Relaxed surfaces of Sr3Al2O6 (R-3c)

Miller indices refer to the conventional cell with roughly a = 11.2 Å, c = 27.6 Å. A slab's termination, or an adsorbate's site, needn't be the most stable one. Unless it was free, the lattice is the bulk crystal's, which may come from another functional.

A (0001) slab (24 Al, 72 O and 36 Sr atoms), relaxed in r2SCAN with the first 70 atoms held:
132
Lattice="11.2383 0 0 -5.6191 9.7326 0 0 0 33.6381" pbc="T T F"
Sr 0 0 12.056
Al 5.586 0.271 12.327
Al 8.21 4.702 12.327
Al 3.061 4.759 12.327
O -1.479 5.463 12.606
O 1.627 5.72 12.606
O -0.149 8.282 12.606
O 4.025 0.856 12.897
O 8.484 3.058 12.897
O 4.348 5.819 12.897
Sr 0 3.244 13.176
Sr -2.81 8.111 13.176
Sr 2.81 8.111 13.176
O 6.89 0.67 13.456
O 2.754 3.431 13.456
O 7.213 5.632 13.456
O 9.611 0.768 13.746
O 1.479 1.025 13.746
O 5.768 7.939 13.746
Al 8.177 1.729 14.025
Al 3.028 1.786 14.025
Al 5.652 6.217 14.025
Sr 0 6.488 14.297
O -0.295 4.247 15.394
O 2.089 7.354 15.394
O -1.794 7.865 15.394
Sr 0 0 15.49
Sr 5.495 0 15.49
Sr -2.748 4.759 15.49
Sr 2.871 4.973 15.49
O 3.825 1.868 15.586
O 7.708 2.379 15.586
O 5.324 5.486 15.586
Sr 5.619 3.244 16.683
Al 0.033 3.515 16.955
Al -2.591 7.946 16.955
Al 2.558 8.003 16.955
O 0.149 1.793 17.234
O -4.14 8.707 17.234
O 3.992 8.965 17.234
O 1.594 4.1 17.524
O -2.865 6.302 17.524
O 1.271 9.063 17.524
Sr 2.81 1.622 17.804
Sr 8.429 1.622 17.804
Sr 5.619 6.488 17.804
O -1.271 3.914 18.083
O 2.865 6.675 18.083
O -1.594 8.876 18.083
O 5.471 1.451 18.373
O 7.246 4.012 18.373
O 4.14 4.27 18.373
Al -2.558 4.973 18.652
Al 2.591 5.03 18.652
Al -0.033 9.461 18.652
Sr 0 0 18.924
O 9.149 0.866 20.021
O 1.794 1.376 20.021
O 5.914 7.491 20.021
Sr 0.124 3.244 20.117
Sr 5.619 3.244 20.117
Sr -2.871 8.003 20.117
Sr 2.748 8.218 20.117
O 1.794 5.112 20.214
O -2.089 5.623 20.214
O 0.295 8.73 20.214
Sr 0 6.488 21.311
Al 2.591 1.458 21.582
Al 8.68 1.515 21.582
Al 5.586 6.76 21.582
O 6.788 1.547 7.748
O 3.565 3.081 7.748
O 6.505 5.105 7.748
Al 8.433 1.316 7.95
Al 2.543 1.771 7.95
Al 5.882 6.645 7.95
O 0.932 2.129 8.25
O -4.242 7.861 8.25
O 3.309 9.476 8.25
Sr 2.309 5.013 8.708
Sr -2.432 5.226 8.708
Sr 0.123 9.226 8.708
O 3.171 0.405 8.793
O 9.302 2.544 8.793
O 4.384 6.784 8.793
Sr 5.619 3.244 8.968
Al -0.231 2.847 9.335
O -0.07 4.58 9.285
O 1.687 7.382 9.285
O -1.617 7.503 9.285
Al 3.269 8.109 9.335
Al -3.038 8.509 9.335
O 5.992 0.897 10.732
O 3.4 4.095 10.732
O 7.465 4.741 10.732
O -0.001 2.156 10.946
Sr 0 6.488 10.88
O -3.751 8.655 10.946
O 3.752 8.654 10.946
Sr 8.392 1.468 11.01
Sr 2.694 1.732 11.01
Sr 5.771 6.533 11.01
O 7.112 2.184 21.824
O 3.954 2.481 21.824
O 5.791 5.067 21.824
O -1.381 2.773 22.058
O 3.908 7.15 22.058
O -2.527 9.542 22.058
Sr 5.746 0.077 22.484
Sr 2.813 4.718 22.484
Sr 8.299 4.938 22.484
O 8.736 0.128 22.754
O 1.362 2.103 22.754
O 6.759 7.501 22.754
O 0.275 4.712 23.136
O -1.676 7.139 23.136
O 1.401 7.614 23.136
Al -0.098 2.998 23.305
Al 3.072 8.149 23.305
Al -2.974 8.319 23.305
Sr 5.619 3.244 23.444
Sr 0 0 24.049
O 5.617 1.167 24.614
O 3.822 4.284 24.614
O 7.419 4.281 24.614
Sr 0 6.488 24.634
O -0.685 2.222 24.743
O 4.037 8.028 24.743
O -3.352 9.214 24.743
Sr 3.289 1.682 24.863
Sr 8.137 2.007 24.863
Sr 5.432 6.044 24.863

A (10-14) slab (24 Al, 72 O and 36 Sr atoms), relaxed in r2SCAN with the first 48 atoms held:
132
Lattice="11.2383 0 0 0 15.939 0 0 0 27.579" pbc="T T F"
O 4.14 2.137 11.788
O 7.098 10.107 11.788
O 7.246 2.347 11.938
O 3.992 10.316 11.938
O 1.794 5.45 12.127
O 9.444 13.419 12.127
O 9.967 2.258 12.231
O 1.271 10.228 12.231
O 9.149 5.865 12.423
O 2.089 13.835 12.423
O 1.594 1.782 12.578
O 9.644 9.751 12.578
Al 0.033 1.928 13.381
O 5.471 4.432 13.425
O 5.914 7.498 13.351
Al 11.205 9.897 13.381
O 5.768 12.402 13.425
O 5.324 15.467 13.351
Sr 8.367 7.86 13.727
Sr 2.871 15.829 13.727
Sr 5.619 1.991 13.76
Sr 2.81 3.962 13.79
Sr 8.429 3.962 13.79
Sr 0 5.933 13.819
Sr 5.619 9.96 13.76
Sr 2.81 11.931 13.79
Sr 8.429 11.931 13.79
Sr 0 13.903 13.819
Sr 8.491 0.064 13.852
Sr 2.748 8.034 13.852
O 10.943 0.426 14.228
O 0.149 3.492 14.154
Al 5.586 5.996 14.198
O 0.295 8.395 14.228
O 11.09 11.461 14.154
Al 5.652 13.966 14.198
O 4.025 6.142 15.001
O 7.213 14.111 15.001
O 7.708 2.058 15.156
O 3.53 10.028 15.156
O 6.89 5.666 15.348
O 4.348 13.635 15.348
O 3.825 2.474 15.452
O 7.413 10.444 15.452
O 9.611 5.577 15.641
O 1.627 13.546 15.641
O 1.479 5.786 15.791
O 9.759 13.756 15.791
O 11.068 7.639 7.624
O 11.004 4.427 7.747
O 10.979 12.386 7.733
O 11.109 15.62 7.686
Sr 0.672 10.055 7.918
Sr 0.63 2.081 8.025
Sr 8.724 4.233 8.399
Al 0.135 6.062 8.417
Al 0.118 14.012 8.44
Sr 8.956 0.05 8.487
Sr 9.004 8.057 8.486
Sr 8.712 12.19 8.474
O 9.165 2.193 9.444
O 1.491 5.965 9.456
O 9.853 14.026 9.461
O 9.915 6.036 9.568
O 9.328 10.2 9.604
O 1.97 10.403 9.646
O 1.373 13.772 9.613
O 1.791 2.559 9.855
O 7.376 5.328 9.989
O 7.32 13.517 9.96
O 4.231 13.73 10.425
O 4.258 5.913 10.49
O 8.201 7.918 10.741
Al 2.618 14.256 10.746
O 2.903 0.028 10.811
Al 8.638 6.202 10.813
Al 2.59 6.306 10.767
Al 8.699 14.194 10.806
Sr 0.296 4.101 10.866
Sr 0.259 12.004 10.852
Sr 5.377 15.714 10.95
Sr 5.528 4.039 11.035
Sr 5.443 7.846 11.029
Sr 5.578 11.998 11.038
O 8.396 15.935 11.005
Al 2.588 1.687 11.125
Al 8.682 1.775 11.137
Al 2.543 9.72 11.132
Al 8.619 9.609 11.155
O 2.794 7.992 11.312
O 8.414 7.902 16.268
Al 8.163 6.174 16.447
Al 3 6.284 16.424
Al 3.063 14.119 16.442
Sr 11.197 3.895 16.541
Sr 11.062 8.048 16.55
Sr 11.147 11.855 16.544
Al 8.207 14.206 16.454
Sr 10.996 0.179 16.629
O 2.776 15.897 16.574
Sr 5.878 3.89 16.727
Sr 5.915 11.792 16.713
Al 8.237 1.637 16.833
Al 3.08 1.699 16.773
O 2.582 7.975 16.838
Al 8.209 9.587 16.812
Al 3.019 9.691 16.766
O 8.522 15.865 16.768
O 9.877 9.98 17.089
O 9.85 2.163 17.154
O 1.701 2.376 17.619
O 1.757 10.566 17.59
O 7.41 13.334 17.724
O 7.59 5.49 17.933
O 6.992 2.121 17.966
O 3.709 5.693 17.975
O 4.296 9.857 18.011
O 4.234 1.867 18.118
O 7.11 9.928 18.123
O 3.546 13.701 18.136
Al 5.737 1.882 19.139
Sr 3.093 3.704 19.105
Sr 3.385 7.836 19.093
Sr 3.337 15.843 19.092
Al 5.754 9.831 19.162
Sr 3.105 11.661 19.18
Sr 6.249 13.812 19.554
Sr 6.291 5.839 19.661
O 5.36 3.508 19.846
O 5.385 11.466 19.833
O 5.49 0.273 19.893
O 5.448 8.255 19.955

A (01-12) slab (24 Al, 72 O and 36 Sr atoms), relaxed in r2SCAN with the first 64 atoms held:
132
Lattice="11.2383 0 0 0 11.3028 0 0 0 31.3385" pbc="T T F"
Sr 0.124 0.032 12.137
Sr 5.619 0.032 12.137
Sr 2.81 2.858 12.137
Sr 8.429 2.858 12.137
Sr 0 5.684 12.137
Sr 5.495 5.684 12.137
Sr 2.81 8.509 12.137
Sr 8.429 8.509 12.137
O 0.149 3.226 12.604
O 5.471 8.878 12.604
O 3.825 4.532 13.611
O 1.794 10.184 13.611
O 7.246 1.019 13.767
O 9.611 6.671 13.767
O 9.967 1.313 13.853
O 6.89 6.965 13.853
O 4.14 0.872 13.977
O 7.708 4.239 14.029
O 1.479 6.523 13.977
O 9.149 9.891 14.029
Sr 5.619 2.844 14.108
Sr 0 8.496 14.108
Al 0.033 2.466 14.174
Al 5.586 8.117 14.174
O 1.594 1.664 14.327
O 4.025 7.316 14.327
Al 2.591 0.206 14.44
Al 8.68 0.239 14.394
Al 3.028 5.858 14.44
Al 8.177 5.891 14.394
O 10.943 3.325 15.669
O 5.914 8.976 15.669
Sr 8.491 2.952 16.034
Sr 8.367 8.603 16.034
Sr 5.619 0.064 16.121
O 8.373 0.4 16.129
O 2.754 5.38 16.114
Sr 0 5.716 16.121
O 8.484 6.052 16.129
O 2.865 11.031 16.114
Sr 2.871 2.829 16.209
Sr 2.748 8.48 16.209
O 5.324 2.455 16.574
O 0.295 8.107 16.574
Al 3.061 5.541 17.849
Al 8.21 5.574 17.803
Al 2.558 11.192 17.849
Al 8.647 11.225 17.803
O 7.213 4.116 17.916
O 9.644 9.767 17.916
Sr 0 2.936 18.135
Al 5.652 3.314 18.069
Sr 5.619 8.587 18.135
Al 11.205 8.966 18.069
O 2.089 1.541 18.214
O 3.53 7.192 18.214
O 9.759 4.909 18.265
O 7.098 10.56 18.265
O 4.348 4.467 18.39
O 1.271 10.118 18.39
O 1.627 4.761 18.476
O 3.992 10.412 18.476
O 9.444 1.248 18.632
O 7.413 6.899 18.632
O 0.029 3.134 7.951
O 3.097 0.53 8.089
Sr 2.429 2.837 8.052
O 8.707 5.639 8.099
O 2.481 5.789 8.065
Sr 8.642 2.998 8.232
Sr 8.907 8.255 8.236
Sr 5.582 0.287 8.3
Sr 2.451 8.104 8.284
O 7.821 10.477 8.256
Sr 11.226 5.45 8.445
O 6.281 2.417 8.666
O 0.064 7.919 8.666
Al 3.023 5.417 9.708
Al 2.703 11.206 9.69
O 4.078 4.004 9.787
Al 8.224 5.584 9.797
Al 8.552 11.009 9.812
Al 5.69 3.323 10.033
O 1.685 9.751 9.955
O 9.108 1.371 10.13
Al 0.125 8.931 10.103
Sr 11.205 2.706 10.249
O 7.796 7.247 10.205
Sr 5.768 8.622 10.218
O 9.963 9.961 10.163
O 4.276 10.502 10.157
O 6.87 4.608 10.372
O 1.568 4.735 10.445
O 3.772 6.912 10.387
O 9.597 4.676 10.484
O 1.869 1.145 10.647
O 7.364 10.362 10.918
O 5.566 2.6 11.649
O 0.197 8.221 11.695
O 5.717 2.535 19.655
O 11.184 8.203 19.667
Sr 5.542 5.883 20.015
Sr 2.519 8.558 20.005
Sr 8.474 8.696 20
Sr 2.968 2.884 20.063
Sr 8.181 3.124 20.067
Sr 5.744 0.047 20.173
Sr 0.141 0.098 20.184
Sr 11.005 5.758 20.23
O 6.062 8.829 20.471
O 0.678 2.415 20.657
O 4.101 7.258 21.531
O 9.862 4.108 21.578
O 7.034 4.863 21.598
O 9.5 10.307 21.566
O 3.857 1.135 21.719
O 9.235 7.028 21.724
O 1.767 10.234 21.727
O 7.421 1.231 21.767
O 3.716 4.5 21.779
Al 10.803 2.774 21.882
O 1.428 6.627 21.885
Al 3.002 6.022 21.963
Al 5.399 8.394 22.025
Al 8.884 0.474 22.158
Sr 5.567 2.901 22.205
Al 7.76 6.311 22.204
Sr 11.095 8.496 22.245
Al 3.287 10.898 22.177
O 4.547 9.824 22.588
O 10.203 1.415 22.719
O 6.601 7.413 22.84

A (02-21) slab (36 Al, 108 O and 54 Sr atoms), relaxed in r2SCAN with the first 82 atoms held:
198
Lattice="11.2383 0 0 -5.6191 18.7921 0 0 0 29.9906" pbc="T T F"
O 3.825 6.42 12.025
O 5.914 11.317 12.005
Sr 0 17.128 12.006
Al 3.028 7.972 12.214
Al 8.177 7.982 12.158
O 7.708 6.332 12.528
Sr -2.871 11.133 12.493
Sr 0.124 1.719 12.599
Sr 5.619 1.719 12.599
Sr 2.748 11.096 12.704
O 2.089 15.898 12.669
Al 2.558 14.248 13.039
Al -2.591 14.258 12.983
Sr 5.619 5.102 13.192
O 0.295 10.913 13.193
O -1.794 15.81 13.172
Al 0.033 4.787 13.412
O 5.768 17.42 13.53
O 9.967 3.607 13.61
O 7.246 3.304 13.656
O 8.484 8.864 13.662
O -1.594 12.986 13.704
O -4.14 13.852 13.684
Sr 0 8.556 13.797
Sr -2.81 17.952 13.797
Sr 2.81 17.952 13.797
O 4.14 3.26 13.91
O 1.594 4.126 13.89
O 2.754 8.248 13.932
O 3.992 13.808 13.938
O 1.271 13.505 13.984
O -0.149 18.484 14.064
Al -0.033 12.325 14.182
O 1.794 1.302 14.422
O -0.295 6.199 14.401
Sr 5.619 12.01 14.402
Al 2.591 2.854 14.611
Al 8.68 2.863 14.555
O 9.149 1.213 14.925
Sr 8.491 6.015 14.89
Sr -0.124 15.393 14.995
Sr 5.619 15.393 14.995
Sr 2.871 5.978 15.101
O 3.53 10.78 15.066
Al 3.061 9.13 15.436
Al 8.21 9.14 15.38
O 5.324 5.795 15.589
O 7.413 10.692 15.569
Sr 5.619 18.776 15.588
Al -0.033 18.461 15.808
O -0.149 12.302 15.927
O 1.271 17.281 16.006
O 8.373 3.745 16.058
O 7.213 7.868 16.101
O -1.479 8.734 16.081
O 3.992 16.978 16.053
Sr 5.619 3.438 16.194
Sr -2.81 12.834 16.194
Sr 2.81 12.834 16.194
O 2.865 3.13 16.329
O 1.627 8.69 16.334
O -4.14 16.934 16.306
O -1.594 17.8 16.286
O 4.348 8.387 16.381
O 5.768 13.366 16.461
Al 5.652 7.207 16.579
O 5.914 1.081 16.798
Sr 0 6.892 16.799
O -1.794 14.976 16.819
Al -2.591 16.528 17.008
Al 2.558 16.537 16.951
Sr 8.367 0.897 17.286
O 2.089 14.887 17.322
Sr 0 10.275 17.392
Sr 5.743 10.275 17.392
Sr 2.748 0.86 17.497
O 2.089 5.662 17.462
Al 2.558 4.012 17.832
Al 8.647 4.022 17.776
O 0.295 0.677 17.986
O 9.444 5.574 17.965
Sr 0 13.658 17.985
Sr -0.107 11.521 7.967
Sr 3 2.162 8.089
O 1.779 4.278 8.171
Sr 5.539 14.907 8.272
Al 2.893 5.522 8.423
O 7.425 7.139 8.458
O 5.229 2.258 8.621
O -0.367 9.393 8.63
Al 8.211 5.672 8.679
O 4.457 4.985 8.829
O 2.613 7.142 8.784
O -3.671 14.168 8.768
O -0.953 13.632 8.867
O -2.693 18.702 8.923
O -1.396 5.425 9.002
Sr 8.276 9.246 9.128
O 1.79 14.515 9.121
O 7.232 4.392 9.217
Sr 2.985 9.458 9.21
Al 0.141 14.867 9.216
O 2.696 18.406 9.174
Sr 5.845 0.088 9.265
O 5.377 9.636 9.298
O 4.312 13.375 9.276
Al 5.613 3.747 9.418
Sr -0.091 3.505 9.548
O 1.786 11.61 9.472
Al -2.511 13.22 9.685
O -0.379 16.39 9.701
Al 2.68 13.102 9.788
Sr 0.114 7.114 9.904
Sr 5.439 7.072 9.885
O -2.244 11.503 9.958
Sr -2.931 16.37 9.983
Sr 3.04 16.374 10.359
O 1.952 2.134 10.545
Al 2.656 0.51 10.565
Al 8.737 0.539 10.617
O 5.572 16.026 10.622
O 9.539 2.099 10.725
Sr -0.076 10.294 10.839
Al 5.588 9.906 11.017
O 5.418 3.752 11.159
O -1.607 8.42 11.259
O 6.935 8.81 11.271
O -2.799 13.959 11.261
O 4.146 0.154 11.404
Sr 5.631 13.665 11.447
O -4.058 18.209 11.408
O 7.224 0.248 11.525
Sr 8.37 4.073 11.52
O 1.508 8.521 11.471
O 2.808 13.327 11.539
Sr 2.867 4.183 11.62
O 0.265 4.833 11.631
O 4.03 9.284 11.57
O 4.213 18.309 11.593
Al 5.685 17.396 11.779
Al 5.684 13.373 18.204
Sr 5.617 17.029 18.336
O 9.685 2.762 18.391
O 5.898 7.201 18.352
Sr 8.498 7.805 18.375
O 4.217 12.463 18.385
O 7.137 3.471 18.467
Sr 2.765 7.896 18.488
O 1.606 11.779 18.507
O 3.088 17.185 18.495
O -1.474 11.907 18.612
O 7.19 12.596 18.589
O 4.027 3.561 18.679
O -2.882 16.812 18.723
O 1.307 3.232 18.783
O -0.187 8.268 18.826
Al -0.04 2.126 18.927
O 3.926 9.894 19.278
O 5.556 14.756 19.337
Al -2.96 11.506 19.445
Al 3.137 11.459 19.392
Sr 5.534 1.199 19.467
O 7.602 9.878 19.47
Sr 2.958 14.427 19.566
Sr 5.782 4.902 19.838
Sr -2.762 14.412 19.913
O 7.752 0.443 19.961
O 2.765 0.533 20.143
Sr -0.292 4.882 20.184
Al 2.891 17.707 20.162
O -0.241 14.566 20.273
Al -2.536 17.599 20.265
Sr 5.514 8.464 20.469
Al 0.015 8.313 20.567
O -0.828 17.428 20.621
O -0.337 2.165 20.685
Al 0.266 16.147 20.663
Sr 8.175 2.634 20.759
O 1.615 7.643 20.802
Sr 0.291 11.988 20.768
O 2.756 12.405 20.834
O 4.527 17.491 20.847
Sr 3.125 2.979 20.852
O 4.168 6.521 20.862
O 1.935 16.378 20.896
O 5.581 2.804 21.085
O 8.354 4.97 21.129
O -2.692 12.157 21.073
O -1.171 7.146 21.2
Al 2.553 6.317 21.292
O -0.344 9.83 21.331
O -3.701 16.732 21.302
Sr 0.613 0.257 21.444
O 1.775 4.848 21.556
Al 8.516 6.572 21.594
Sr 5.573 15.561 21.559
O 7.381 7.785 21.894
Sr -2.574 9.863 21.9

A (12-32) slab (36 Al, 108 O and 54 Sr atoms), relaxed in r2SCAN with the first 71 atoms held:
198
Lattice="15.939 0 0 7.8325 17.8606 0 0 0 25.9736" pbc="T T F"
O 10.179 17.529 11.162
O 17.939 17.341 11.256
O 7.934 4.179 11.353
O 5.62 9.126 11.43
Al 9.806 13.013 11.414
Al 17.775 13.033 11.351
O 8.304 13.919 11.369
Sr 13.811 13.439 11.52
Sr 21.781 13.439 11.52
O 19.339 13.803 11.485
O 15.883 4.817 11.564
O 14.066 8.695 11.627
O 2.058 2.868 11.736
Al 6.198 4.222 11.69
Al 14.213 4.264 11.669
Al 9.604 4.559 11.767
Al 17.62 4.58 11.809
O 11.37 13.71 11.767
O 16.274 13.734 11.929
O 10.398 9.06 11.959
O 10.444 3.057 12.109
O 17.952 8.686 12.146
O 14.111 2.566 12.157
O 18.106 11.532 12.227
Sr 7.814 7.123 12.322
Sr 3.916 7.162 12.4
Sr 11.886 7.162 12.4
Sr 7.833 16.093 12.4
Sr 11.817 16.093 12.4
Sr 15.802 16.093 12.4
Sr 19.787 16.093 12.4
Sr 15.958 7.202 12.478
O 5.666 2.793 12.573
O 9.66 11.759 12.643
O 5.82 5.639 12.654
O 13.328 11.268 12.691
O 13.373 5.265 12.841
O 7.498 0.591 12.871
O 12.402 0.615 13.033
Al 6.152 9.745 12.991
Al 14.168 9.766 13.033
Al 9.558 10.061 13.131
Al 17.574 10.103 13.11
O 5.774 11.457 13.064
O 9.706 5.63 13.173
O 7.889 9.508 13.236
O 4.432 0.522 13.315
Sr 1.991 0.886 13.28
Sr 9.96 0.886 13.28
O 15.467 0.405 13.431
Al 5.996 1.292 13.449
Al 13.966 1.312 13.386
O 18.152 5.199 13.37
O 15.837 10.146 13.447
O 13.665 14.845 13.544
O 21.425 14.656 13.638
Sr 11.909 3.635 14.061
O 5.531 8.548 14.105
Sr 15.912 12.605 14.139
O 9.97 16.41 14.063
Sr 7.768 12.448 14.217
Sr 11.84 12.527 14.178
Sr 19.81 12.527 14.178
Sr 3.939 3.558 14.295
O 13.71 8.643 14.293
O 18.149 16.505 14.251
O 18.195 10.397 14.718
O 10.016 10.209 14.812
Al 9.852 5.901 14.907
O 16.319 6.787 14.925
O 7.843 14.908 14.909
O 3.472 3.052 7.826
O 17.815 6.199 7.814
O 15.764 11.774 7.784
Sr 5.762 2.39 7.896
Sr 13.828 2.436 7.924
O 11.389 3.213 7.883
Al 1.948 2.336 8.04
O 8.278 3.078 8.008
O 7.919 11.954 7.997
O 13.936 15.826 7.968
Al 9.875 2.469 8.133
O 21.975 15.736 8.115
O 16.251 2.852 8.174
Sr 16.006 14.712 8.389
O 10.277 9.981 8.54
Al 6.41 11.346 8.559
Al 14.309 11.311 8.552
Al 9.41 11.391 8.627
Al 17.25 11.532 8.599
O 18.051 15.929 8.551
O 6.139 9.718 8.744
O 18.274 10.242 8.708
O 10.032 15.721 8.711
O 2.112 0.856 8.836
Sr 3.771 5.385 8.784
Sr 8.011 14.53 8.819
Sr 12.041 14.573 8.897
Sr 16.144 5.234 8.999
O 13.847 9.776 9.025
Sr 19.977 14.625 8.988
O 9.93 1.06 9.093
Sr 11.998 5.303 9.071
Sr 7.763 5.158 9.168
Sr 17.821 7.954 9.3
O 21.295 12.43 9.308
O 13.381 12.517 9.273
O 13.781 0.695 9.39
Al 14.082 16.835 9.383
Al 22.124 16.856 9.437
O 5.804 0.694 9.454
O 4.44 7.554 9.649
O 17.587 12.895 9.558
Al 9.607 17.156 9.559
Al 17.516 17.207 9.573
O 15.409 7.35 9.708
Sr 9.882 8.067 9.73
O 10.092 12.487 9.722
Al 5.955 8.354 9.841
O 15.796 16.917 9.795
O 5.73 3.947 9.948
O 13.723 4.018 9.936
O 7.472 7.434 9.938
O 12.337 7.532 9.856
Al 13.97 8.249 9.923
O 7.879 17.029 9.928
O 10.017 5.572 10.364
Sr 19.811 10.594 10.498
Sr 7.798 1.587 10.646
Sr 15.933 1.648 10.596
Sr 11.94 10.652 10.574
O 13.457 15.764 10.638
Sr 3.924 1.607 10.742
O 18.283 5.701 10.684
Sr 12.017 1.582 10.787
O 21.504 15.843 10.753
O 13.603 2.061 14.931
Al 17.827 5.906 14.953
O 6.032 1.797 15.113
Sr 13.941 6.135 15.119
Sr 6.198 5.738 15.18
O 11.449 6.613 15.152
Al 22.049 14.915 15.215
Al 14.098 15.056 15.214
O 15.829 15.207 15.15
O 3.494 6.479 15.311
O 8.374 6.65 15.346
O 2.388 2.097 15.409
Al 9.512 15.354 15.359
Al 17.544 15.407 15.475
O 10.197 4.317 15.581
O 18.221 13.727 15.607
O 10.304 13.751 15.637
Sr 7.777 8.88 15.75
Sr 15.671 9.056 15.719
Sr 3.967 8.74 15.944
O 13.602 13.462 15.935
Sr 4.124 0.3 16.057
Sr 11.927 8.755 16.128
O 21.559 13.38 16.065
Al 17.225 3.101 16.204
O 21.367 16.135 16.249
Sr 11.668 0.226 16.275
O 13.34 16.208 16.269
Sr 23.226 17.778 16.346
O 9.578 1.7 16.387
O 17.561 4.784 16.386
O 4.838 3.95 16.456
O 7.415 11.247 16.478
O 15.435 11.39 16.506
Al 14.02 2.571 16.581
Al 6.139 2.753 16.631
O 7.517 3.854 16.593
O 13.477 4.225 16.597
Sr 7.748 0.055 16.689
Al 5.844 11.816 16.722
Al 13.84 11.933 16.67
O 15.801 2.427 16.751
Al 9.23 3.411 16.781
O 9.894 16.285 16.831
Sr 17.854 11.053 17.013
O 12.356 11.178 16.956
O 17.99 16.189 17.008
O 14.088 7.508 17.097
Sr 9.843 11.016 17.062
O 20.31 11.079 17.066
O 5.89 7.1 17.177
O 17.576 8.603 17.342
Sr 19.744 14.7 17.319
Sr 11.673 14.802 17.275
O 13.521 1.156 17.448
O 9.594 8.647 17.443
Sr 11.708 5.374 17.511
Sr 3.993 5.746 17.555
O 5.994 1.358 17.655
Sr 16.163 6.707 17.664
Sr 8.22 6.384 17.863
O 9.694 4.452 18.17
